Relaxed structures from a DFT study of these cases:
- the reaction O-H* + Hf(NMe2)4 → O-Hf(NMe2)3* + HNMe2 (Hf(NMe2)4 = tetrakis(dimethylamido)hafnium) at a full inhibitor layer of (dimethylamino)trimethylsilane (bound by SiMe3(NMe2) + H* → SiC3H9* + C2H7N; 3.9 per nm²) on amorphous Ta2O5 with 4.7 OH per nm²
- the reaction O-[C3H9Si]* + Hf(NMe2)4 → O-Hf(NMe2)3* + [C3H9Si]NMe2 (Hf(NMe2)4 = tetrakis(dimethylamido)hafnium) at a full inhibitor layer of (dimethylamino)trimethylsilane (bound by SiMe3(NMe2) + H* → SiC3H9* + C2H7N; 3.9 per nm²) on amorphous Ta2O5 with 4.7 OH per nm²
- tetrakis(dimethylamido)hafnium adsorbed on a full inhibitor layer of (dimethylamino)trimethylsilane (bound by SiMe3(NMe2) + H* → SiC3H9* + C2H7N; 3.9 per nm²), less one molecule per cell, on amorphous Ta2O5 with 4.7 OH per nm²
- tetrakis(dimethylamido)hafnium adsorbed on a full inhibitor layer of (dimethylamino)trimethylsilane (bound by SiMe3(NMe2) + H* → SiC3H9* + C2H7N; 3.9 per nm²) on amorphous Ta2O5 with 4.7 OH per nm²
- the reaction O-[C3H9Si]* + Hf(NMe2)4 → O-Hf(NMe2)3* + [C3H9Si]NMe2 (Hf(NMe2)4 = tetrakis(dimethylamido)hafnium) at a full inhibitor layer of (dimethylamino)trimethylsilane (bound by SiMe3(NMe2) + H* → SiC3H9* + C2H7N; 3.9 per nm²), less one molecule per cell, on amorphous Ta2O5 with 4.7 OH per nm²
- the reaction O-H* + Hf(NMe2)4 → O-Hf(NMe2)3* + HNMe2 (Hf(NMe2)4 = tetrakis(dimethylamido)hafnium) at a full inhibitor layer of (dimethylamino)trimethylsilane (bound by SiMe3(NMe2) + H* → SiC3H9* + C2H7N; 3.9 per nm²), less one molecule per cell, on amorphous Ta2O5 with 4.7 OH per nm²

They can include metastable forms and reference structures, such as a clean host or a free molecule. Learned potentials proposed many of the starting structures, and made any amorphous part.

A slab (C20H68HfN4O66Si4Ta24), relaxed in r2SCAN+rVV10 with the first 49 atoms held:
187
Lattice="11.1278 0 0 -0.443 11.4116 0 0 0 32.5" pbc="T T F"
H 3.724 9.519 6
H 2.882 7.387 6.176
O 2.842 9.295 6.318
O 2.924 6.495 6.567
H 0.595 9.244 6.573
H 1.854 0.684 7.546
O 0.745 9.534 7.479
H 6.773 5.905 7.679
O 9.882 7.999 7.74
O 7.698 6.181 7.752
O 4.599 10.291 7.785
O 2.536 0.328 8.125
O 4.84 5.154 8.054
Ta 2.679 9.712 8.248
Ta 3.183 6.081 8.387
O 7.596 0.341 8.471
O 9.711 10.951 8.577
H 5.228 4.593 8.747
O 1.61 5.16 8.701
O 10.525 2.332 8.774
O 10.202 5.142 8.752
Ta 9.133 6.652 8.841
O 3.209 7.957 8.753
Ta 5.841 0.005 9.033
O 1.934 2.64 8.963
Ta 10.502 9.309 9.037
O 4.866 1.625 9.154
Ta 9.224 1.087 9.33
Ta 0.371 3.85 9.551
O 7.918 2.576 9.663
O 1.227 9.525 9.707
Ta 3.028 1.444 9.814
O 8.508 8.423 9.819
O 3.427 10.754 9.916
O -0.254 7.551 10.129
O 3.652 5.793 10.381
O 8.093 5.995 10.474
O 5.946 4.169 10.618
O 5.814 10.594 10.649
Ta 7.89 4.029 10.814
O 9.86 3.814 10.904
O 9.649 0.663 11.041
O 5.704 8.032 10.97
O 10.435 9.963 11.014
O 1.763 1.004 11.234
O 3.557 2.826 11.165
O 1.224 3.877 11.188
Ta 7.494 7.897 11.373
O 2.809 8.551 11.393
Ta 4.32 4.611 11.555
Ta 0.811 8.419 11.556
Ta 4.375 9.517 11.613
Ta -0.191 11.404 12.198
O 1.239 6.783 12.449
O 7.721 9.425 12.424
O 3.78 11.222 12.503
O -0.05 2.028 12.566
O 8.003 3.49 12.585
Ta 1.942 2.734 12.715
O 10.202 8.104 12.732
O 1.001 9.983 12.719
O 2.901 4.631 12.941
O 5.356 5.51 12.909
Ta 10.024 3.588 12.982
O 9.912 5.436 12.99
O 7.658 6.835 13.013
O 4.807 9.008 13.359
O 3.58 2.332 13.682
O 9.737 11.107 13.681
O 1.653 0.889 13.761
O 0.758 3.936 13.798
Ta 3.514 0.424 14.072
Ta 1.724 5.824 14.076
Ta 9.626 7.014 14.081
Ta 8.216 10.174 14.121
O 6.743 11.347 14.144
Ta 6.453 5.964 14.351
O 2.961 7.232 14.415
O 9.428 3.225 14.792
O 0.112 6.624 14.948
O 8.59 8.481 14.934
O 2.922 10.125 14.996
O 8.304 5.718 15.182
Ta 4.008 8.582 15.171
O 6.283 4.303 15.298
O 5.573 7.199 15.333
O 4.904 0.799 15.432
O 2.293 5.035 15.71
H 0.131 10.605 15.771
Ta 8.036 3.825 15.908
Ta 6.628 0.355 15.981
O 5.622 9.702 15.983
O 8.151 10.847 16.095
O 7.385 2.065 16.202
H 1.604 2.183 16.189
H -0.299 8.976 16.317
H 6.267 9.09 16.356
H 3.337 2.114 16.597
C -0.243 10.024 16.618
C 2.358 2.459 16.934
O 3.479 8.286 16.99
H 10.391 1.63 17.15
Si 2.349 4.308 17.176
Si 9.297 10.69 17.312
H 4.77 4.534 17.427
H 0.508 10.087 17.409
H 2.333 10.988 17.497
O 8.47 4.205 17.679
H -0.03 4.151 17.808
O 6.521 0.117 17.897
H 2.114 1.934 17.86
H 0.528 5.82 17.919
C 10.033 0.996 17.968
C 3.913 4.903 17.998
H 3.949 5.995 17.968
H 8.139 8.653 18.023
C 0.809 4.783 18.111
H 5.872 10.705 18.343
H 9.112 1.434 18.356
C 2.88 10.738 18.406
H 3.786 11.346 18.403
Si 3.238 8.907 18.499
C 8.618 9.479 18.56
H 10.789 1.019 18.758
H 6.41 6.121 18.762
H 0.891 8.115 18.771
H 5.903 2.953 18.856
H 4.02 4.573 19.033
H 5.704 8.742 18.956
H 0.939 4.659 19.189
H 9.417 9.044 19.165
H 7.89 9.923 19.242
Si 7.965 4.277 19.279
C 1.828 8.008 19.322
H 2.273 11.051 19.262
H 7.947 6.745 19.376
H 2.044 6.942 19.407
H 7.169 1.928 19.503
C 7.203 5.956 19.496
C 4.779 8.62 19.526
C 6.728 2.923 19.571
H 3.399 2.018 19.861
H 4.803 7.602 19.922
H -0.176 10.608 20.045
H 10.002 3.165 20.175
H 10.112 4.924 20.32
H 1.673 8.397 20.332
C 9.435 4.072 20.396
H 4.811 9.306 20.378
H 2.003 2.863 20.541
H 6.761 6.066 20.49
H 9.252 0.555 20.59
H 6.3 3.034 20.572
C 3.017 2.504 20.77
H 3.641 3.393 20.955
C -0.046 10.602 21.137
H 4.675 0.474 21.276
H 1.028 10.5 21.331
H 9.096 4.005 21.434
H 10.589 9.694 21.517
C 9.571 0.499 21.641
N 11.007 0.385 21.77
N 3.004 1.601 21.904
H 9.209 1.4 22.141
H 8.616 11.044 22.088
C 4.299 1.019 22.156
H 1.814 4.627 22.334
H 5.053 1.783 22.401
H 0.173 5.265 22.524
Hf 1.207 1.493 22.85
H 4.243 0.321 22.994
C 0.957 4.668 23.011
N 0.492 3.339 23.329
H 9.619 3.871 23.795
H 1.27 5.216 23.913
H 0.14 10.04 24.037
C 10.49 3.36 24.235
H 10.176 2.34 24.49
N 1.5 0.437 24.56
C 0.644 10.503 24.887
H 10.727 3.873 25.18
H 1.501 9.87 25.161
H 2.448 2.111 25.412
C 2.145 1.093 25.68
H -0.053 10.488 25.74
H 3.048 0.554 26.002
H 1.478 1.167 26.553

A slab (C20H68HfN4O66Si4Ta24), relaxed in r2SCAN+rVV10 with the first 49 atoms held:
187
Lattice="11.1278 0 0 -0.443 11.4116 0 0 0 32.5" pbc="T T F"
H 3.724 9.519 6
H 2.882 7.387 6.176
O 2.842 9.295 6.318
O 2.924 6.495 6.567
H 0.595 9.244 6.573
H 1.854 0.684 7.546
O 0.745 9.534 7.479
H 6.773 5.905 7.679
O 9.882 7.999 7.74
O 7.698 6.181 7.752
O 4.599 10.291 7.785
O 2.536 0.328 8.125
O 4.84 5.154 8.054
Ta 2.679 9.712 8.248
Ta 3.183 6.081 8.387
O 7.596 0.341 8.471
O 9.711 10.951 8.577
H 5.228 4.593 8.747
O 1.61 5.16 8.701
O 10.525 2.332 8.774
O 10.202 5.142 8.752
Ta 9.133 6.652 8.841
O 3.209 7.957 8.753
Ta 5.841 0.005 9.033
O 1.934 2.64 8.963
Ta 10.502 9.309 9.037
O 4.866 1.625 9.154
Ta 9.224 1.087 9.33
Ta 0.371 3.85 9.551
O 7.918 2.576 9.663
O 1.227 9.525 9.707
Ta 3.028 1.444 9.814
O 8.508 8.423 9.819
O 3.427 10.754 9.916
O -0.254 7.551 10.129
O 3.652 5.793 10.381
O 8.093 5.995 10.474
O 5.946 4.169 10.618
O 5.814 10.594 10.649
Ta 7.89 4.029 10.814
O 9.86 3.814 10.904
O 9.649 0.663 11.041
O 5.704 8.032 10.97
O 10.435 9.963 11.014
O 1.763 1.004 11.234
O 3.557 2.826 11.165
O 1.224 3.877 11.188
Ta 7.494 7.897 11.373
O 2.809 8.551 11.393
Ta 4.321 4.616 11.558
Ta 0.812 8.406 11.564
Ta 4.377 9.512 11.616
Ta -0.197 11.401 12.198
O 7.712 9.419 12.436
O 1.259 6.784 12.483
O 3.777 11.219 12.487
O -0.053 2.026 12.553
O 8.003 3.493 12.582
Ta 1.94 2.726 12.71
O 10.216 8.096 12.73
O 1.003 9.982 12.715
O 5.354 5.545 12.892
Ta 10.031 3.589 12.966
O 2.907 4.622 12.952
O 9.921 5.436 12.994
O 7.675 6.841 13.012
O 4.805 9.012 13.374
O 3.551 2.309 13.693
O 9.713 11.106 13.669
O 1.623 0.876 13.756
O 0.753 3.929 13.798
Ta 3.478 0.382 14.054
Ta 1.732 5.802 14.111
Ta 9.641 7.015 14.088
Ta 8.2 10.179 14.134
O 6.71 11.351 14.136
Ta 6.46 5.983 14.339
O 2.974 7.194 14.469
O 9.408 3.194 14.765
O 8.632 8.497 14.934
O 0.12 6.618 14.967
O 2.895 10.09 14.968
O 6.295 4.302 15.235
O 8.307 5.726 15.176
Ta 4.017 8.567 15.19
O 5.582 7.208 15.339
O 4.85 0.795 15.408
O 2.284 4.968 15.742
H 1.323 1.996 15.945
Ta 8.036 3.815 15.872
H -0.074 11.287 15.905
Ta 6.579 0.365 15.955
H -0.112 9.526 15.991
O 5.57 9.755 16.041
O 8.108 10.871 16.09
O 7.343 2.078 16.231
H 4.461 2.884 16.391
C -0.261 10.441 16.569
H 0.122 2.939 16.81
H 5.917 9.328 16.833
C 1.151 2.572 16.857
O 3.476 8.325 17.01
Si 2.35 3.985 17.06
C 4.081 3.352 17.298
Si 9.185 10.574 17.339
H 2.458 11.182 17.292
H 0.496 10.461 17.351
H 4.753 4.174 17.552
O 8.586 4.239 17.605
H 8.728 8.156 17.562
H 1.23 1.888 17.708
O 6.501 0.081 17.894
H 9.378 1.548 18.037
H 6.95 6.701 17.958
H 0.689 8.053 17.991
H 4.113 2.613 18.107
C 8.665 9.022 18.222
C 2.891 10.874 18.244
H 3.894 11.296 18.306
H 0.852 5.401 18.405
Si 2.95 9.018 18.421
C 9.585 0.597 18.534
H 6.897 0.755 18.454
C 1.855 4.994 18.539
H 5.804 5.538 18.622
H 7.637 9.115 18.586
H 2.541 5.836 18.654
C 6.748 6.052 18.813
C 1.253 8.362 18.873
H 10.555 0.695 19.023
H 2.287 11.308 19.045
Si 8.148 4.861 19.097
H 9.302 8.837 19.091
H 9.999 6.503 19.212
H 8.843 0.441 19.321
H 0.682 9.143 19.384
H 1.875 4.405 19.462
H 1.318 7.506 19.545
H 6.78 2.892 19.639
H 5.131 9.033 19.613
H 6.6 6.695 19.684
H 4.293 7.487 19.838
C 4.155 8.568 19.775
C 9.613 5.709 19.854
H 10.426 5.008 20.049
C 7.632 3.39 20.112
H 8.452 2.673 20.186
H 4.069 5.24 20.223
H 0.07 2.534 20.29
H 1.013 0.17 20.423
H 4.126 1.528 20.467
H 3.781 8.908 20.745
H 9.323 6.164 20.805
H 5.817 1.231 20.897
H 5.008 3.915 20.918
H 4.192 11.322 20.951
H 7.333 3.67 21.125
C 4.778 0.979 21.161
C 4.403 4.789 21.167
C 0.16 2.532 21.388
H 1.99 5.991 21.432
C 1.094 0.324 21.511
H 0.288 3.573 21.703
H 5.061 5.524 21.661
N 1.265 1.719 21.849
H 10.327 2.179 21.795
H 1.501 11.145 21.863
N 3.288 4.414 22.004
H -0.263 11.316 21.96
C 2.452 5.55 22.329
N 4.476 1.315 22.539
Hf 2.889 2.557 22.754
H 3.027 6.346 22.826
H 1.646 5.259 23.011
H 6.39 0.879 23.317
H 4.804 10.943 23.366
C 5.331 0.623 23.472
H 5.064 0.884 24.497
N 2.445 2.758 24.727
H 0.855 1.401 24.853
H 3.942 4.221 24.936
C 1.403 2.102 25.485
C 3.179 3.713 25.534
H 0.68 2.826 25.893
H 2.518 4.487 25.952
H 1.814 1.543 26.338
H 3.686 3.226 26.38

A slab (C20H68HfN4O66Si4Ta24), relaxed in r2SCAN+rVV10 with the first 49 atoms held:
187
Lattice="11.1278 0 0 -0.443 11.4116 0 0 0 32.5" pbc="T T F"
H 3.724 9.519 6
H 2.882 7.387 6.176
O 2.842 9.295 6.318
O 2.924 6.495 6.567
H 0.595 9.244 6.573
H 1.854 0.684 7.546
O 0.745 9.534 7.479
H 6.773 5.905 7.679
O 9.882 7.999 7.74
O 7.698 6.181 7.752
O 4.599 10.291 7.785
O 2.536 0.328 8.125
O 4.84 5.154 8.054
Ta 2.679 9.712 8.248
Ta 3.183 6.081 8.387
O 7.596 0.341 8.471
O 9.711 10.951 8.577
H 5.228 4.593 8.747
O 1.61 5.16 8.701
O 10.525 2.332 8.774
O 10.202 5.142 8.752
Ta 9.133 6.652 8.841
O 3.209 7.957 8.753
Ta 5.841 0.005 9.033
O 1.934 2.64 8.963
Ta 10.502 9.309 9.037
O 4.866 1.625 9.154
Ta 9.224 1.087 9.33
Ta 0.371 3.85 9.551
O 7.918 2.576 9.663
O 1.227 9.525 9.707
Ta 3.028 1.444 9.814
O 8.508 8.423 9.819
O 3.427 10.754 9.916
O -0.254 7.551 10.129
O 3.652 5.793 10.381
O 8.093 5.995 10.474
O 5.946 4.169 10.618
O 5.814 10.594 10.649
Ta 7.89 4.029 10.814
O 9.86 3.814 10.904
O 9.649 0.663 11.041
O 5.704 8.032 10.97
O 10.435 9.963 11.014
O 1.763 1.004 11.234
O 3.557 2.826 11.165
O 1.224 3.877 11.188
Ta 7.494 7.897 11.373
O 2.809 8.551 11.393
Ta 4.318 4.608 11.554
Ta 0.811 8.416 11.558
Ta 4.375 9.518 11.612
Ta -0.195 11.403 12.197
O 7.718 9.417 12.43
O 1.248 6.785 12.463
O 3.767 11.211 12.505
O -0.059 2.029 12.562
O 7.999 3.495 12.588
Ta 1.935 2.734 12.713
O 10.208 8.095 12.727
O 1 9.981 12.719
O 5.359 5.507 12.902
Ta 10.018 3.584 12.989
O 2.903 4.631 12.951
O 9.917 5.43 12.997
O 7.669 6.833 13.014
O 4.824 9.017 13.365
O 3.564 2.318 13.669
O 9.72 11.099 13.664
O 1.63 0.882 13.755
O 0.754 3.932 13.803
Ta 3.486 0.405 14.071
Ta 1.73 5.824 14.089
Ta 9.631 7.015 14.083
Ta 8.206 10.173 14.133
O 6.714 11.34 14.123
Ta 6.463 5.956 14.34
O 2.959 7.232 14.448
O 9.411 3.206 14.798
O 8.621 8.491 14.938
O 0.115 6.631 14.953
O 2.933 10.112 15
O 8.309 5.709 15.184
Ta 4.045 8.575 15.17
O 6.282 4.293 15.29
O 5.583 7.189 15.312
O 4.887 0.831 15.403
O 2.265 5.029 15.739
H 0.15 11.081 15.812
Ta 6.603 0.365 15.943
Ta 8.025 3.822 15.914
H -0.166 9.348 15.933
H 1.506 2.131 16.036
O 5.643 9.739 15.992
O 8.171 10.922 16.062
O 7.356 2.074 16.256
H 3.247 2.046 16.433
C -0.182 10.289 16.487
C 2.266 2.364 16.788
H 5.901 9.35 16.837
O 3.602 8.287 17.008
Si 2.255 4.192 17.146
H 0.556 10.203 17.285
Si 9.313 10.698 17.265
H 10.195 1.689 17.418
H 4.664 4.421 17.508
H 2.391 11.015 17.451
H 2.029 1.789 17.686
H -0.116 3.898 17.748
O 8.444 4.234 17.688
H 8.451 8.466 17.678
O 6.493 0.015 17.871
H 0.34 5.588 17.929
H 0.813 7.929 17.991
C 0.684 4.564 18.076
C 3.78 4.7 18.09
C 9.955 0.916 18.153
H 3.802 5.785 18.216
C 8.716 9.299 18.337
C 2.848 10.697 18.386
H 3.824 11.181 18.45
H 6.687 0.746 18.465
Si 3.067 8.851 18.467
H 6.248 6.149 18.576
H 9.059 1.23 18.692
H 6.057 2.802 18.807
H 10.786 0.875 18.863
C 1.468 7.974 18.864
H 7.834 9.575 18.919
H 9.492 8.946 19.02
H 3.848 4.229 19.074
H 0.822 4.399 19.148
H 7.726 6.882 19.213
H 1.659 6.951 19.193
H 2.232 11.051 19.22
Si 7.897 4.426 19.255
C 7.021 6.058 19.343
C 6.743 3.004 19.633
H 5.301 8.906 19.556
H 0.933 8.484 19.67
C 4.318 8.494 19.804
H 2.23 1.969 19.883
H 7.309 2.098 19.87
H 4.432 7.429 20.013
H 9.91 3.458 20.322
H 10.005 5.221 20.287
H 6.538 6.187 20.315
C 9.331 4.377 20.434
H 4.417 0.995 20.454
H 6.133 3.234 20.51
H 3.975 8.988 20.719
H -0.075 10.297 20.737
H 9.486 11.104 20.837
C 2.017 2.027 20.961
H 0.935 1.948 21.096
H 2.323 3.033 21.294
H 9.666 9.447 21.442
C 10.165 10.426 21.375
C 4.135 1.055 21.515
H 8.956 4.417 21.461
N 2.701 0.987 21.699
H 4.548 1.996 21.912
H 2.328 7.444 21.856
H 4.636 0.229 22.032
H 0.714 8.1 22.163
C 1.704 7.958 22.603
N 10.537 10.947 22.673
H 4.305 8.593 22.928
N 2.278 9.223 23.005
Hf 1.405 11.077 22.997
H 9.161 0.539 23.057
H 1.593 7.272 23.457
C 9.39 11.207 23.511
C 3.577 9.04 23.621
H 8.797 10.296 23.681
H 3.988 9.997 23.961
H 2.803 2.384 24.319
H 10.152 0.179 24.481
H 3.519 8.379 24.501
N 2.15 0.464 24.834
C 2.635 1.773 25.208
H 1.123 10.039 25.675
H 3.584 1.711 25.763
H 1.92 2.303 25.854
C 1.477 11.028 25.987
H 2.395 10.877 26.575
H 1.163 0.042 26.662

A slab (C12H44O66Si4Ta24), relaxed in r2SCAN+rVV10 with the first 49 atoms held:
150
Lattice="11.1278 0 0 -0.443 11.4116 0 0 0 27.5" pbc="T T F"
H 3.724 9.519 6
H 2.882 7.387 6.176
O 2.842 9.295 6.318
O 2.924 6.495 6.567
H 0.595 9.244 6.573
H 1.854 0.684 7.546
O 0.745 9.534 7.479
H 6.773 5.905 7.679
O 9.882 7.999 7.74
O 7.698 6.181 7.752
O 4.599 10.291 7.785
O 2.536 0.328 8.125
O 4.84 5.154 8.054
Ta 2.679 9.712 8.248
Ta 3.183 6.081 8.387
O 7.596 0.341 8.471
O 9.711 10.951 8.577
H 5.228 4.593 8.747
O 1.61 5.16 8.701
O 10.525 2.332 8.774
O 10.202 5.142 8.752
Ta 9.133 6.652 8.841
O 3.209 7.957 8.753
Ta 5.841 0.005 9.033
O 1.934 2.64 8.963
Ta 10.502 9.309 9.037
O 4.866 1.625 9.154
Ta 9.224 1.087 9.33
Ta 0.371 3.85 9.551
O 7.918 2.576 9.663
O 1.227 9.525 9.707
Ta 3.028 1.444 9.814
O 8.508 8.423 9.819
O 3.427 10.754 9.916
O -0.254 7.551 10.129
O 3.652 5.793 10.381
O 8.093 5.995 10.474
O 5.946 4.169 10.618
O 5.814 10.594 10.649
Ta 7.89 4.029 10.814
O 9.86 3.814 10.904
O 9.649 0.663 11.041
O 5.704 8.032 10.97
O 10.435 9.963 11.014
O 1.763 1.004 11.234
O 3.557 2.826 11.165
O 1.224 3.877 11.188
Ta 7.494 7.897 11.373
O 2.809 8.551 11.393
Ta 4.318 4.607 11.548
Ta 0.812 8.415 11.559
Ta 4.374 9.519 11.614
Ta -0.196 11.404 12.198
O 7.727 9.405 12.449
O 1.254 6.779 12.454
O 3.763 11.216 12.502
O -0.061 2.03 12.561
O 7.996 3.497 12.588
Ta 1.933 2.733 12.712
O 10.223 8.095 12.743
O 1.003 9.984 12.716
O 2.905 4.628 12.941
O 5.358 5.519 12.886
Ta 10.017 3.583 12.995
O 9.924 5.429 12.987
O 7.679 6.83 13.008
O 4.814 9.028 13.371
O 3.56 2.317 13.675
O 9.721 11.097 13.67
O 1.628 0.883 13.753
O 0.757 3.93 13.81
Ta 3.485 0.406 14.07
Ta 1.745 5.821 14.078
Ta 9.643 7.002 14.089
O 6.721 11.308 14.146
Ta 8.222 10.155 14.156
Ta 6.462 5.962 14.322
O 2.943 7.253 14.443
O 9.405 3.215 14.799
O 0.126 6.6 14.958
O 8.639 8.473 14.96
O 2.926 10.119 15.014
O 8.302 5.705 15.169
Ta 4.034 8.58 15.179
O 6.264 4.296 15.269
O 5.582 7.208 15.276
O 4.892 0.821 15.398
O 2.357 5.014 15.703
H 0.127 11.139 15.756
Ta 7.993 3.817 15.904
Ta 6.599 0.348 15.959
H 1.538 2.014 16.034
H -0.157 9.418 16.023
O 5.617 9.739 16.042
O 8.171 10.899 16.093
O 7.359 2.059 16.24
H 3.273 2.067 16.464
C -0.166 10.399 16.504
C 2.264 2.335 16.786
H 10.875 4.138 16.892
H 5.892 9.327 16.871
O 3.589 8.259 17.016
Si 2.144 4.167 17.089
H 10.254 1.845 17.281
H 0.605 10.386 17.275
Si 9.342 10.839 17.291
H 7.377 7.09 17.434
H 2.56 11.023 17.47
H 2.053 1.786 17.708
O 8.35 4.294 17.671
C 0.416 4.53 17.663
H 0.217 5.597 17.748
H 5.859 6.284 17.834
O 6.495 0.06 17.899
H 4.447 4.356 17.867
H 0.737 7.965 17.859
C 9.944 1.126 18.043
H 8.911 8.57 18.149
C 6.818 6.609 18.242
C 3.485 4.677 18.276
H 3.52 5.763 18.383
C 2.879 10.651 18.443
H 6.8 0.771 18.469
H 9.026 1.499 18.5
Si 3.001 8.792 18.468
H 0.155 4.041 18.603
C 8.859 9.576 18.569
H 3.857 11.09 18.649
H 10.722 1.116 18.813
C 1.35 7.971 18.763
H 7.846 9.746 18.938
Si 7.811 5.215 18.962
H 6.617 7.364 19.003
H 1.484 6.936 19.085
H 2.172 11.013 19.196
H 3.369 4.23 19.267
H 9.897 6.516 19.323
H 9.545 9.613 19.42
H 6.015 3.577 19.451
H 0.793 8.491 19.548
H 5.109 8.863 19.772
C 9.256 5.872 19.926
H 4.35 7.267 19.942
C 4.155 8.338 19.866
C 6.803 4.066 20.026
H 9.873 5.072 20.337
H 7.44 3.294 20.465
H 6.322 4.605 20.847
H 8.879 6.47 20.761
H 3.7 8.661 20.809

A slab (C12H44O66Si4Ta24), relaxed in r2SCAN+rVV10 with the first 49 atoms held:
150
Lattice="11.1278 0 0 -0.443 11.4116 0 0 0 27.5" pbc="T T F"
H 3.724 9.519 6
H 2.882 7.387 6.176
O 2.842 9.295 6.318
O 2.924 6.495 6.567
H 0.595 9.244 6.573
H 1.854 0.684 7.546
O 0.745 9.534 7.479
H 6.773 5.905 7.679
O 9.882 7.999 7.74
O 7.698 6.181 7.752
O 4.599 10.291 7.785
O 2.536 0.328 8.125
O 4.84 5.154 8.054
Ta 2.679 9.712 8.248
Ta 3.183 6.081 8.387
O 7.596 0.341 8.471
O 9.711 10.951 8.577
H 5.228 4.593 8.747
O 1.61 5.16 8.701
O 10.525 2.332 8.774
O 10.202 5.142 8.752
Ta 9.133 6.652 8.841
O 3.209 7.957 8.753
Ta 5.841 0.005 9.033
O 1.934 2.64 8.963
Ta 10.502 9.309 9.037
O 4.866 1.625 9.154
Ta 9.224 1.087 9.33
Ta 0.371 3.85 9.551
O 7.918 2.576 9.663
O 1.227 9.525 9.707
Ta 3.028 1.444 9.814
O 8.508 8.423 9.819
O 3.427 10.754 9.916
O -0.254 7.551 10.129
O 3.652 5.793 10.381
O 8.093 5.995 10.474
O 5.946 4.169 10.618
O 5.814 10.594 10.649
Ta 7.89 4.029 10.814
O 9.86 3.814 10.904
O 9.649 0.663 11.041
O 5.704 8.032 10.97
O 10.435 9.963 11.014
O 1.763 1.004 11.234
O 3.557 2.826 11.165
O 1.224 3.877 11.188
Ta 7.494 7.897 11.373
O 2.809 8.551 11.393
Ta 4.32 4.616 11.557
Ta 0.813 8.406 11.564
Ta 4.378 9.511 11.616
Ta -0.199 11.401 12.199
O 7.716 9.415 12.439
O 1.258 6.783 12.484
O 3.774 11.215 12.488
O -0.053 2.027 12.552
O 8.003 3.496 12.583
Ta 1.941 2.725 12.71
O 10.217 8.097 12.734
O 1.004 9.983 12.714
O 5.35 5.559 12.882
Ta 10.032 3.588 12.968
O 2.911 4.619 12.958
O 9.923 5.435 12.995
O 7.678 6.84 13.01
O 4.806 9.012 13.375
O 3.549 2.302 13.695
O 9.712 11.106 13.668
O 1.618 0.876 13.756
O 0.756 3.927 13.8
Ta 3.471 0.373 14.054
Ta 1.731 5.802 14.112
Ta 9.64 7.013 14.088
Ta 8.204 10.174 14.14
O 6.706 11.331 14.137
Ta 6.457 5.984 14.33
O 2.975 7.192 14.464
O 9.411 3.189 14.765
O 8.629 8.491 14.938
O 0.118 6.621 14.967
O 2.89 10.084 14.972
O 6.285 4.292 15.203
O 8.301 5.719 15.175
Ta 4.017 8.563 15.191
O 5.579 7.2 15.338
O 4.845 0.778 15.407
O 2.271 4.991 15.76
H 1.267 2.043 15.906
Ta 8.018 3.806 15.852
H -0.061 11.296 15.891
Ta 6.574 0.352 15.954
H -0.109 9.535 15.96
O 5.576 9.739 16.044
O 8.12 10.877 16.094
O 7.328 2.067 16.205
H 4.443 2.915 16.285
C -0.245 10.445 16.549
C 1.123 2.596 16.836
H 0.102 2.986 16.816
H 5.913 9.313 16.842
O 3.479 8.316 17.01
Si 2.352 3.979 17.054
C 4.078 3.314 17.229
H 0.523 10.452 17.321
Si 9.208 10.58 17.336
H 2.487 11.193 17.374
H 4.761 4.108 17.538
H 8.751 8.161 17.548
O 8.505 4.213 17.607
H 1.198 1.886 17.665
O 6.503 0.075 17.892
H 6.96 6.725 17.878
H 0.698 7.989 17.932
H 4.11 2.515 17.977
H 9.474 1.557 18.06
C 8.688 9.024 18.214
C 2.892 10.836 18.321
H 6.877 0.764 18.449
Si 2.935 8.973 18.431
H 3.898 11.243 18.423
C 9.624 0.592 18.548
H 0.927 5.38 18.515
H 5.706 5.679 18.54
C 1.919 4.934 18.592
H 7.66 9.117 18.573
C 6.689 6.11 18.74
H 2.64 5.739 18.753
C 1.23 8.308 18.832
H 10.579 0.642 19.079
Si 7.976 4.81 19.078
H 9.322 8.83 19.083
H 2.274 11.243 19.128
H 8.844 0.452 19.3
H 0.633 9.083 19.319
H 6.417 2.933 19.422
H 9.91 6.315 19.363
H 1.934 4.284 19.472
H 1.282 7.456 19.51
H 6.586 6.78 19.596
H 5.121 8.897 19.595
C 4.12 8.506 19.794
C 9.455 5.513 19.949
H 4.191 7.424 19.925
C 7.239 3.368 19.999
H 10.217 4.749 20.121
H 7.986 2.594 20.186
H 3.783 8.936 20.742
H 9.171 5.931 20.918
H 6.831 3.681 20.963
